Relaxed structures from a DFT study of Se on N's site at the extrinsic stacking fault on (0001) in GaN (P63mc)

They can include metastable forms and reference structures, such as a clean host or a free molecule. Learned potentials proposed many of the starting structures, and made any amorphous part.

A guest at one site (Ga132N131Se, charge +1), relaxed in r2SCAN:
264
Lattice="9.551 -5.5143 0 0 11.0286 0 0 0 28.5262" pbc="T T T"
Ga 4.776 -2.757 -0.002
Ga 7.96 -2.758 -0.002
Ga 0.001 0 -0.001
Ga 3.184 0 -0.001
Ga 6.368 0 -0.002
Ga 1.593 2.756 -0.001
Ga 4.776 2.756 -0.002
Ga 7.96 2.757 -0.002
Ga 0.001 5.514 -0.002
Ga 3.184 5.514 -0.002
Ga 6.368 5.514 -0.002
Ga 1.593 8.271 -0.002
N 4.776 -2.757 1.947
N 7.96 -2.758 1.946
N 0.001 0 1.948
N 3.184 0 1.948
N 6.368 -0.001 1.947
N 1.593 2.757 1.948
N 4.776 2.756 1.946
N 7.96 2.757 1.947
N 0.001 5.514 1.947
N 3.184 5.514 1.947
N 6.368 5.514 1.947
N 1.593 8.272 1.946
Ga 6.368 -3.677 2.58
Ga 1.593 -0.92 2.583
Ga 4.777 -0.92 2.582
Ga 7.96 -0.92 2.58
Ga 0.001 1.838 2.583
Ga 3.185 1.838 2.583
Ga 6.368 1.838 2.58
Ga 1.593 4.595 2.582
Ga 4.776 4.595 2.58
Ga 7.96 4.595 2.582
Ga 0.001 7.352 2.58
Ga 3.184 7.352 2.58
N 6.369 -3.677 4.531
N 1.593 -0.92 4.535
N 4.778 -0.92 4.534
N 7.96 -0.92 4.531
N 0 1.838 4.535
N 3.185 1.838 4.535
N 6.368 1.838 4.531
N 1.593 4.596 4.534
N 4.776 4.595 4.531
N 7.959 4.594 4.534
N 0.001 7.352 4.531
N 3.185 7.352 4.531
Ga 7.958 -2.757 5.164
Ga 3.186 -0.001 5.163
Ga 6.371 0 5.163
Ga 9.55 0.001 5.163
Ga 1.593 2.758 5.163
Ga 4.778 2.758 5.164
Ga 7.96 2.754 5.163
Ga 3.186 5.515 5.163
Ga 6.366 5.515 5.163
Ga 1.593 8.269 5.164
Ga 4.777 8.269 5.163
Ga 0 11.028 5.163
N 7.957 -2.756 7.119
N 3.188 -0.002 7.12
N 6.374 0.001 7.116
N 9.548 0.004 7.116
N 1.593 2.761 7.12
N 4.78 2.759 7.119
N 7.959 2.751 7.116
N 3.188 5.518 7.116
N 6.363 5.515 7.116
N 9.549 5.512 7.12
N 1.593 8.267 7.119
N 4.778 8.266 7.116
Ga 9.549 -3.675 7.739
Ga 4.787 -0.926 7.734
Ga 3.188 1.84 7.739
Ga 1.593 4.607 7.734
Ga 7.949 4.589 7.734
Ga 1.593 10.105 7.739
Ga 7.962 -0.919 7.753
Ga 6.368 1.836 7.753
Ga 4.775 4.595 7.753
Ga 0 7.353 7.753
Ga 3.186 7.353 7.753
Ga 6.369 7.35 7.753
N 1.593 -0.921 9.699
N 4.801 -0.934 9.687
N 7.966 -0.921 9.712
N 0 1.838 9.699
N 3.186 1.838 9.699
N 6.364 1.833 9.712
N 9.55 1.844 9.712
N 1.593 4.623 9.687
N 4.771 4.594 9.712
N 7.936 4.581 9.687
N 6.372 7.347 9.712
N 3.187 7.358 9.712
Ga 4.783 -2.761 10.341
Ga 7.961 -2.758 10.341
Ga 3.217 -0.019 10.276
Ga 6.375 -0.004 10.341
Ga 1.593 2.793 10.276
Ga 4.776 2.756 10.341
Ga 7.954 2.753 10.341
Ga 0.001 5.521 10.341
Ga 3.185 5.521 10.341
Ga 6.362 5.51 10.341
Ga 9.52 5.496 10.276
Ga 1.593 8.272 10.341
N 3.224 -0.023 12.24
N 1.593 2.802 12.24
N 9.513 5.491 12.24
N 4.78 -2.758 12.303
N 7.961 -2.758 12.308
N 6.371 -0.003 12.303
N 4.776 2.756 12.308
N 7.957 2.756 12.303
N 0.003 5.517 12.303
N 3.183 5.517 12.303
N 6.366 5.511 12.303
N 1.593 8.272 12.308
Ga 1.593 0.919 12.567
Ga 6.367 -1.838 12.946
Ga 9.543 -1.831 12.938
Ga 4.787 0.923 12.938
Ga 7.96 0.919 12.936
Ga 3.194 3.683 12.938
Ga 6.37 3.677 12.946
Ga 1.593 6.431 12.946
Ga 4.777 6.433 12.936
Ga 7.95 6.437 12.938
Ga -0.001 9.179 12.938
Ga 3.186 9.179 12.938
N 6.356 -1.831 14.907
N 9.513 -1.778 14.909
Se 1.593 0.919 14.896
N 4.848 0.922 14.909
N 7.96 0.919 14.894
N 9.519 3.612 14.909
N 3.223 3.736 14.909
N 6.381 3.683 14.907
N 1.593 6.419 14.907
N 4.776 6.433 14.894
N 7.889 6.436 14.909
N 3.217 9.127 14.909
Ga 4.774 -0.918 15.566
Ga 7.916 -0.88 15.562
Ga 9.54 1.78 15.562
Ga 6.425 1.856 15.562
Ga 1.593 4.592 15.566
Ga 4.82 4.635 15.562
Ga 7.963 4.596 15.566
Ga 3.197 7.294 15.562
Ga 6.312 7.37 15.562
Ga 9.259 -3.508 15.681
Ga 3.477 2.007 15.681
Ga 1.593 9.771 15.681
N 6.357 -3.667 17.515
N 4.772 -0.917 17.512
N 7.947 -0.915 17.515
N 6.379 1.847 17.515
N 1.593 4.59 17.512
N 4.79 4.6 17.515
N 7.965 4.598 17.512
N 0.003 7.338 17.515
N 3.182 7.338 17.515
N 9.512 -3.654 17.575
N 3.224 1.861 17.575
N 1.593 10.063 17.575
Ga 7.917 -2.733 18.22
Ga 3.192 -0.004 18.177
Ga 6.362 0.01 18.172
Ga 9.546 -0.012 18.172
Ga 1.593 2.765 18.177
Ga 4.819 2.781 18.22
Ga 7.973 2.757 18.172
Ga 3.191 5.503 18.172
Ga 6.375 5.525 18.172
Ga 9.545 5.51 18.177
Ga 1.593 8.222 18.22
Ga 4.764 8.271 18.172
N 7.948 -2.751 20.143
N 0.002 0 20.116
N 3.183 0 20.116
N 6.365 0.004 20.115
N 9.55 -0.005 20.115
N 1.593 2.755 20.116
N 4.788 2.764 20.143
N 7.965 2.757 20.115
N 3.186 5.509 20.115
N 6.371 5.518 20.115
N 1.593 8.257 20.143
N 4.771 8.272 20.115
Ga 9.55 -3.676 20.766
Ga 4.775 -0.919 20.767
Ga 7.955 -0.912 20.776
Ga 3.186 1.839 20.767
Ga 6.377 1.838 20.776
Ga 9.547 1.83 20.776
Ga 1.593 4.593 20.767
Ga 4.781 4.603 20.776
Ga 7.961 4.596 20.767
Ga 3.189 7.344 20.776
Ga 6.359 7.352 20.776
Ga 1.593 10.107 20.766
N 1.593 -0.92 22.708
N 4.776 -0.92 22.708
N 7.959 -0.917 22.714
N 0 1.838 22.708
N 3.185 1.838 22.708
N 6.371 1.837 22.714
N 9.55 1.836 22.714
N 1.593 4.595 22.708
N 4.777 4.598 22.714
N 7.96 4.595 22.708
N 3.186 7.35 22.714
N 6.365 7.351 22.714
Ga 4.775 -2.756 23.359
Ga 7.96 -2.757 23.354
Ga 0.001 0 23.354
Ga 3.184 0 23.354
Ga 6.367 0 23.359
Ga 1.593 2.756 23.354
Ga 4.777 2.757 23.354
Ga 7.961 2.758 23.359
Ga 0.001 5.513 23.359
Ga 3.184 5.513 23.359
Ga 6.369 5.514 23.359
Ga 1.593 8.271 23.354
N 4.776 -2.757 25.301
N 7.96 -2.758 25.298
N 0.001 0 25.297
N 3.184 0 25.297
N 6.367 -0.001 25.301
N 1.593 2.757 25.297
N 4.776 2.757 25.298
N 7.96 2.757 25.301
N 0.001 5.513 25.301
N 3.184 5.513 25.301
N 6.369 5.514 25.301
N 1.593 8.271 25.298
Ga 6.368 -3.676 25.941
Ga 1.593 -0.919 25.94
Ga 4.775 -0.919 25.942
Ga 7.96 -0.92 25.941
Ga 0.001 1.838 25.94
Ga 3.184 1.838 25.94
Ga 6.368 1.838 25.941
Ga 1.593 4.594 25.942
Ga 4.776 4.594 25.941
Ga 7.961 4.595 25.942
Ga 0.001 7.352 25.941
Ga 3.184 7.352 25.941
N 6.368 -3.676 27.887
N 1.593 -0.919 27.886
N 4.776 -0.919 27.887
N 7.96 -0.92 27.887
N 0.001 1.838 27.886
N 3.184 1.838 27.886
N 6.368 1.838 27.887
N 1.593 4.594 27.887
N 4.776 4.595 27.887
N 7.961 4.595 27.887
N 0.001 7.352 27.887
N 3.184 7.352 27.887

A guest at one site (Ga132N131Se, charge +1), relaxed in r2SCAN:
264
Lattice="9.551 -5.5143 0 0 11.0286 0 0 0 28.5262" pbc="T T T"
N 4.775 -2.757 1.938
N 7.96 -2.756 1.943
N 0 0 1.945
N 3.183 -0.001 1.943
N 6.367 0 1.939
N 1.591 2.758 1.943
N 4.776 2.758 1.938
N 7.958 2.758 1.943
N 0 5.514 1.938
N 3.183 5.515 1.939
N 6.367 5.514 1.943
N 1.592 8.272 1.943
Ga 6.365 -3.675 2.569
Ga 1.592 -0.919 2.576
Ga 4.777 -0.92 2.571
Ga 7.959 -0.916 2.571
Ga 0 1.839 2.576
Ga 3.185 1.839 2.569
Ga 6.365 1.837 2.571
Ga 1.591 4.598 2.571
Ga 4.773 4.594 2.571
Ga 7.959 4.596 2.576
Ga 0 7.351 2.569
Ga 3.185 7.352 2.571
N 6.364 -3.673 4.521
N 1.593 -0.919 4.535
N 4.78 -0.921 4.525
N 7.959 -0.914 4.525
N 0 1.84 4.535
N 3.188 1.841 4.521
N 6.364 1.836 4.525
N 1.592 4.6 4.525
N 4.772 4.594 4.525
N 7.958 4.595 4.535
N 0 7.348 4.521
N 3.188 7.351 4.525
Ga 7.951 -2.751 5.146
Ga 3.193 0.005 5.146
Ga 7.959 2.747 5.146
Ga 1.601 2.763 5.146
Ga 6.358 5.519 5.146
Ga 1.593 8.262 5.146
Ga 4.774 -2.756 5.16
Ga 0 0.001 5.16
Ga 6.368 0.001 5.16
Ga 4.777 2.758 5.16
Ga 0 5.513 5.16
Ga 3.184 5.515 5.16
N 4.774 -2.756 7.119
N 7.944 -2.745 7.1
N 0.001 0.001 7.14
N 3.202 0.009 7.1
N 6.368 0.001 7.118
N 7.958 2.738 7.1
N 1.608 2.769 7.1
N 4.778 2.759 7.119
N 0.001 5.513 7.119
N 3.184 5.515 7.118
N 6.35 5.523 7.1
N 1.594 8.253 7.1
Ga 6.365 -3.674 7.748
Ga 1.633 -0.942 7.688
Ga 3.187 1.84 7.748
Ga 0.001 1.886 7.688
Ga 7.919 4.572 7.688
Ga 0.001 7.35 7.748
Ga 4.782 -0.92 7.751
Ga 7.958 -0.913 7.752
Ga 6.364 1.834 7.751
Ga 1.594 4.601 7.752
Ga 4.77 4.595 7.751
Ga 3.188 7.349 7.752
N 1.637 -0.944 9.648
N 0.001 1.89 9.648
N 7.916 4.57 9.648
N 6.369 -3.676 9.712
N 4.779 -0.92 9.711
N 7.96 -0.916 9.711
N 3.184 1.839 9.712
N 6.366 1.837 9.711
N 1.593 4.599 9.711
N 4.774 4.595 9.711
N 0.001 7.353 9.712
N 3.187 7.351 9.711
Ga 0.001 0.001 9.937
Ga 4.774 -2.755 10.349
Ga 7.951 -2.75 10.344
Ga 3.195 0.005 10.344
Ga 6.368 0.001 10.342
Ga 7.959 2.746 10.344
Ga 1.602 2.765 10.344
Ga 4.779 2.759 10.349
Ga 0.001 5.512 10.349
Ga 3.185 5.515 10.342
Ga 6.358 5.52 10.344
Ga 1.594 8.26 10.344
N 4.764 -2.75 12.31
N 7.921 -2.698 12.314
Se 0.001 0 12.281
N 3.255 0.005 12.314
N 6.368 0 12.3
N 7.928 2.694 12.314
N 1.632 2.817 12.314
N 4.789 2.765 12.31
N 0.001 5.5 12.31
N 3.184 5.514 12.3
N 6.297 5.519 12.314
N 1.624 8.208 12.314
Ga 3.181 -1.836 12.969
Ga 6.324 -1.799 12.967
Ga 4.832 0.938 12.967
Ga 7.948 0.862 12.967
Ga 0.001 3.673 12.969
Ga 3.228 3.715 12.967
Ga 6.371 3.678 12.969
Ga 1.604 6.376 12.967
Ga 4.721 6.452 12.967
Ga 7.673 -4.43 13.085
Ga 1.879 1.085 13.085
Ga 0.001 8.859 13.085
N 3.179 -1.835 14.916
N 6.354 -1.834 14.92
N 4.787 0.928 14.92
N 7.962 0.905 14.92
N 0 3.67 14.916
N 3.198 3.681 14.92
N 6.373 3.679 14.916
N 1.589 6.419 14.92
N 4.765 6.442 14.92
N 7.921 -4.573 14.98
N 1.631 0.941 14.98
N 0 9.145 14.98
Ga 6.325 -3.652 15.623
Ga 1.599 -0.923 15.582
Ga 4.768 -0.909 15.574
Ga 7.955 -0.931 15.574
Ga 0 1.846 15.582
Ga 6.38 1.84 15.574
Ga 3.226 1.862 15.623
Ga 1.597 4.583 15.574
Ga 4.784 4.605 15.574
Ga 7.952 4.591 15.582
Ga 0 7.303 15.623
Ga 3.171 7.354 15.574
N 6.354 -3.669 17.548
N 1.591 -0.919 17.523
N 4.771 -0.916 17.519
N 7.958 -0.925 17.519
N 0 1.837 17.523
N 3.197 1.845 17.549
N 6.372 1.839 17.519
N 1.593 4.589 17.519
N 4.779 4.598 17.519
N 7.959 4.595 17.523
N 0 7.337 17.548
N 3.178 7.354 17.519
Ga 4.762 -2.75 18.184
Ga 7.958 -2.758 18.179
Ga 0 -0.001 18.175
Ga 3.183 0 18.179
Ga 6.367 -0.001 18.17
Ga 1.592 2.756 18.179
Ga 4.788 2.764 18.184
Ga 7.96 2.756 18.179
Ga 0 5.498 18.184
Ga 3.183 5.514 18.17
Ga 6.367 5.515 18.179
Ga 1.59 8.27 18.179
N 7.958 -2.758 20.119
N 3.182 0 20.119
N 6.366 -0.001 20.113
N 1.591 2.756 20.119
N 4.779 2.759 20.122
N 7.959 2.757 20.119
N -0.001 5.509 20.122
N 3.183 5.514 20.113
N 6.367 5.514 20.119
N 1.591 8.271 20.119
N 4.77 8.273 20.122
N -0.001 11.028 20.116
Ga 4.774 -0.917 20.764
Ga 7.956 -0.921 20.764
Ga -0.001 1.837 20.764
Ga 3.184 1.838 20.762
Ga 6.369 1.837 20.764
Ga 1.593 4.593 20.764
Ga 4.775 4.597 20.764
Ga 7.959 4.595 20.764
Ga -0.001 7.35 20.762
Ga 3.181 7.351 20.764
Ga 6.365 7.353 20.762
Ga 1.59 10.109 20.764
N 6.366 -3.676 22.705
N 9.55 -3.677 22.707
N 1.591 -0.919 22.707
N 4.775 -0.919 22.707
N 7.957 -0.92 22.707
N 3.183 1.838 22.705
N 6.367 1.837 22.707
N 9.55 1.837 22.705
N 1.592 4.594 22.707
N 4.774 4.596 22.707
N 7.958 4.595 22.707
N 3.182 7.351 22.707
Ga 9.55 -5.515 23.349
Ga 4.774 -2.757 23.348
Ga 7.958 -2.758 23.348
Ga 3.182 0 23.348
Ga 6.366 0 23.349
Ga 9.55 -0.001 23.348
Ga 1.591 2.756 23.348
Ga 4.775 2.757 23.348
Ga 7.959 2.757 23.348
Ga 3.183 5.514 23.349
Ga 6.367 5.514 23.348
Ga 1.59 8.271 23.348
N 9.55 -5.514 25.295
N 4.774 -2.757 25.294
N 7.958 -2.758 25.294
N 3.182 0 25.294
N 6.366 0 25.295
N 9.55 0 25.294
N 1.591 2.756 25.294
N 4.774 2.757 25.294
N 7.958 2.757 25.294
N 3.183 5.514 25.295
N 6.367 5.514 25.294
N 1.59 8.272 25.294
Ga 6.366 -3.676 25.932
Ga 9.55 -3.677 25.933
Ga 1.591 -0.919 25.933
Ga 4.774 -0.919 25.932
Ga 7.958 -0.92 25.932
Ga 3.182 1.838 25.932
Ga 6.367 1.838 25.932
Ga 9.55 1.838 25.932
Ga 1.591 4.595 25.932
Ga 4.775 4.595 25.932
Ga 7.958 4.595 25.933
Ga 3.182 7.353 25.932
N 6.367 -3.676 27.882
N 1.591 -0.919 27.882
N 4.774 -0.919 27.88
N 7.958 -0.92 27.88
N -0.001 1.838 27.882
N 3.183 1.838 27.882
N 6.367 1.838 27.88
N 1.591 4.595 27.88
N 4.775 4.596 27.88
N 7.959 4.596 27.882
N -0.001 7.353 27.882
N 3.182 7.353 27.88
Ga 4.774 -2.757 28.514
Ga 7.959 -2.757 28.516
Ga -0.001 0 28.518
Ga 3.183 0 28.516
Ga 6.367 0 28.514
Ga 1.591 2.757 28.516
Ga 4.775 2.757 28.514
Ga 7.958 2.758 28.516
Ga -0.001 5.514 28.514
Ga 3.183 5.514 28.514
Ga 6.367 5.514 28.516
Ga 1.591 8.272 28.516

A guest at one site (Ga132N131Se, charge +1), relaxed in r2SCAN:
264
Lattice="9.551 -5.5143 0 0 11.0286 0 0 0 28.5262" pbc="T T T"
Ga 4.776 -2.757 0.008
Ga 7.96 -2.758 0.008
Ga 0.001 0 0.007
Ga 3.184 0 0.007
Ga 6.367 0 0.007
Ga 1.593 2.756 0.007
Ga 4.776 2.756 0.007
Ga 7.959 2.756 0.008
Ga 0.001 5.513 0.008
Ga 3.184 5.513 0.007
Ga 6.367 5.513 0.008
Ga 1.592 8.271 0.008
N 4.776 -2.757 1.953
N 7.96 -2.758 1.953
N 0.001 0 1.952
N 3.184 0 1.952
N 6.368 0 1.952
N 1.593 2.756 1.952
N 4.776 2.756 1.952
N 7.959 2.756 1.953
N 0.001 5.513 1.953
N 3.184 5.514 1.952
N 6.367 5.513 1.953
N 1.592 8.271 1.953
Ga 6.368 -3.677 2.59
Ga 1.592 -0.919 2.591
Ga 4.776 -0.919 2.591
Ga 7.96 -0.92 2.591
Ga 0.001 1.837 2.591
Ga 3.184 1.838 2.591
Ga 6.368 1.837 2.591
Ga 1.593 4.594 2.591
Ga 4.776 4.594 2.591
Ga 7.96 4.595 2.591
Ga 0.001 7.352 2.59
Ga 3.184 7.352 2.591
N 6.368 -3.676 4.538
N 1.592 -0.919 4.539
N 4.776 -0.919 4.539
N 7.96 -0.92 4.539
N 0.001 1.838 4.539
N 3.184 1.838 4.539
N 6.368 1.838 4.539
N 1.593 4.595 4.539
N 4.776 4.595 4.539
N 7.959 4.595 4.539
N 0.001 7.352 4.538
N 3.184 7.353 4.539
Ga 4.777 -2.758 5.173
Ga 7.959 -2.758 5.173
Ga 0 -0.001 5.174
Ga 3.184 -0.001 5.173
Ga 6.369 -0.001 5.174
Ga 1.592 2.757 5.173
Ga 4.776 2.757 5.173
Ga 7.96 2.756 5.173
Ga 0.001 5.515 5.173
Ga 3.184 5.515 5.174
Ga 6.368 5.515 5.173
Ga 1.592 8.271 5.173
N 4.778 -2.757 7.124
N 7.959 -2.759 7.124
N 3.184 -0.001 7.124
N 6.37 -0.001 7.125
N 1.592 2.757 7.124
N 4.777 2.757 7.124
N 7.961 2.756 7.124
N 0.001 5.516 7.124
N 3.184 5.517 7.125
N 6.367 5.516 7.124
N 9.55 5.513 7.125
N 1.591 8.271 7.124
Ga 6.368 -3.676 7.76
Ga 4.777 -0.92 7.754
Ga 7.964 -0.921 7.754
Ga -0.001 1.837 7.754
Ga 3.184 1.838 7.753
Ga 6.37 1.837 7.754
Ga 1.592 4.597 7.754
Ga 4.776 4.597 7.754
Ga 7.956 4.593 7.754
Ga 0.001 7.352 7.76
Ga 3.184 7.357 7.754
Ga 1.591 10.108 7.754
N 6.368 -3.676 9.716
N 9.55 -3.679 9.708
N 4.78 -0.919 9.708
N 7.97 -0.925 9.707
N 3.184 1.838 9.707
N 6.37 1.835 9.708
N 1.594 4.598 9.708
N 4.775 4.598 9.708
N 7.95 4.589 9.707
N 0.001 7.352 9.716
N 3.184 7.364 9.707
N 1.589 10.109 9.708
Ga 4.777 -2.754 10.344
Ga 7.962 -2.76 10.344
Ga 3.184 -0.003 10.327
Ga 6.38 -0.007 10.323
Ga 1.59 2.759 10.327
Ga 4.779 2.759 10.327
Ga 7.958 2.754 10.344
Ga 0.004 5.514 10.344
Ga 3.184 5.528 10.323
Ga 6.365 5.514 10.344
Ga 9.54 5.508 10.323
Ga 1.591 8.274 10.344
N 4.778 -2.751 12.306
N 7.965 -2.762 12.306
N 3.184 -0.002 12.289
N 6.393 -0.015 12.277
N 1.592 2.757 12.289
N 4.777 2.757 12.289
N 7.955 2.752 12.306
N 0.007 5.512 12.306
N 3.184 5.543 12.277
N 6.361 5.512 12.306
N 9.527 5.499 12.277
N 1.591 8.278 12.306
Ga 3.184 -1.837 12.938
Ga 6.375 -1.842 12.936
Ga 1.559 0.9 12.868
Ga 4.809 0.9 12.868
Ga 7.967 0.914 12.936
Ga 0.002 3.675 12.938
Ga 3.184 3.714 12.868
Ga 6.367 3.675 12.938
Ga 9.545 3.672 12.936
Ga 1.593 6.441 12.936
Ga 4.776 6.441 12.936
Ga 7.953 6.428 12.936
N 1.552 0.895 14.831
N 4.817 0.895 14.831
N 3.184 3.722 14.831
N 3.184 -1.837 14.905
N 6.373 -1.839 14.899
N 7.962 0.914 14.899
N 0.002 3.675 14.905
N 6.367 3.675 14.905
N 9.547 3.676 14.899
N 1.595 6.437 14.899
N 4.774 6.437 14.899
N 7.958 6.429 14.899
Ga 3.184 1.838 15.148
Ga 6.368 -3.677 15.529
Ga 9.541 -3.674 15.533
Ga 4.779 -0.93 15.533
Ga 7.959 -0.919 15.545
Ga 6.379 1.841 15.533
Ga 1.585 4.602 15.533
Ga 4.784 4.602 15.533
Ga 7.961 4.595 15.545
Ga 0.001 7.352 15.529
Ga 3.184 7.35 15.545
Ga 1.59 10.098 15.533
N 6.368 -3.677 17.486
N 9.481 -3.676 17.503
N 4.811 -0.982 17.503
N 7.948 -0.913 17.507
Se 3.184 1.837 17.473
N 6.439 1.838 17.503
N 7.971 4.601 17.507
N 1.556 4.655 17.503
N 4.813 4.655 17.503
N 3.184 7.338 17.507
N 0.001 7.351 17.486
N 1.558 10.047 17.503
Ga 7.904 -2.744 18.158
Ga 0.004 0.001 18.17
Ga 6.365 0.001 18.17
Ga 9.511 0.041 18.158
Ga 8.016 2.77 18.158
Ga 3.184 5.51 18.17
Ga 6.408 5.555 18.158
Ga 1.577 8.215 18.158
Ga 4.792 8.215 18.158
Ga 3.184 -0.338 18.272
Ga 1.301 2.925 18.272
Ga 5.068 2.925 18.272
N 7.952 -2.756 20.109
N 0.004 0.001 20.117
N 6.364 0.001 20.117
N 9.546 0.004 20.109
N 7.967 2.759 20.109
N 3.184 5.509 20.117
N 6.374 5.518 20.109
N 1.591 8.263 20.109
N 4.778 8.263 20.109
N 3.184 -0.045 20.163
N 1.555 2.778 20.163
N 4.814 2.778 20.163
Ga 3.184 1.837 20.737
Ga 6.368 -3.677 20.772
Ga 9.525 -3.687 20.795
Ga 4.798 -0.939 20.795
Ga 7.96 -0.92 20.766
Ga 6.395 1.828 20.795
Ga 1.587 4.622 20.795
Ga 4.781 4.622 20.795
Ga 7.96 4.594 20.766
Ga 0.001 7.351 20.772
Ga 3.184 7.351 20.766
Ga 1.571 10.09 20.795
N 6.368 -3.677 22.712
N 9.545 -3.681 22.726
N 4.783 -0.925 22.726
N 7.961 -0.921 22.709
N 3.184 1.837 22.685
N 6.375 1.833 22.726
N 1.592 4.602 22.726
N 4.776 4.602 22.726
N 7.958 4.593 22.709
N 0.001 7.351 22.712
N 3.184 7.353 22.709
N 1.586 10.104 22.726
Ga 7.956 -2.756 23.367
Ga 3.184 0 23.354
Ga 6.374 -0.004 23.371
Ga 9.547 0.001 23.367
Ga 1.594 2.755 23.354
Ga 4.775 2.755 23.354
Ga 7.964 2.759 23.367
Ga 3.184 5.52 23.371
Ga 6.372 5.515 23.367
Ga 9.546 5.51 23.371
Ga 1.593 8.265 23.367
Ga 4.776 8.265 23.367
N 7.958 -2.757 25.306
N 3.184 0 25.296
N 6.369 -0.002 25.308
N 9.55 -0.001 25.306
N 1.594 2.755 25.297
N 4.775 2.755 25.297
N 7.961 2.757 25.306
N 3.184 5.515 25.308
N 6.37 5.514 25.306
N 1.593 8.268 25.306
N 4.776 8.268 25.306
N -0.001 11.027 25.308
Ga 1.594 -0.92 25.947
Ga 4.775 -0.92 25.947
Ga 0.001 1.838 25.947
Ga 3.184 1.837 25.946
Ga 6.367 1.838 25.947
Ga 1.592 4.593 25.948
Ga 4.777 4.593 25.947
Ga 6.368 -3.677 25.952
Ga 7.96 -0.92 25.954
Ga 7.96 4.594 25.954
Ga 0.001 7.351 25.952
Ga 3.184 7.351 25.954
N 6.368 -3.677 27.894
N 1.593 -0.92 27.89
N 4.775 -0.92 27.89
N 7.96 -0.92 27.895
N 0.001 1.838 27.89
N 3.184 1.837 27.889
N 6.367 1.838 27.89
N 1.592 4.594 27.891
N 4.776 4.594 27.891
N 7.96 4.594 27.895
N 0.001 7.352 27.894
N 3.184 7.352 27.895
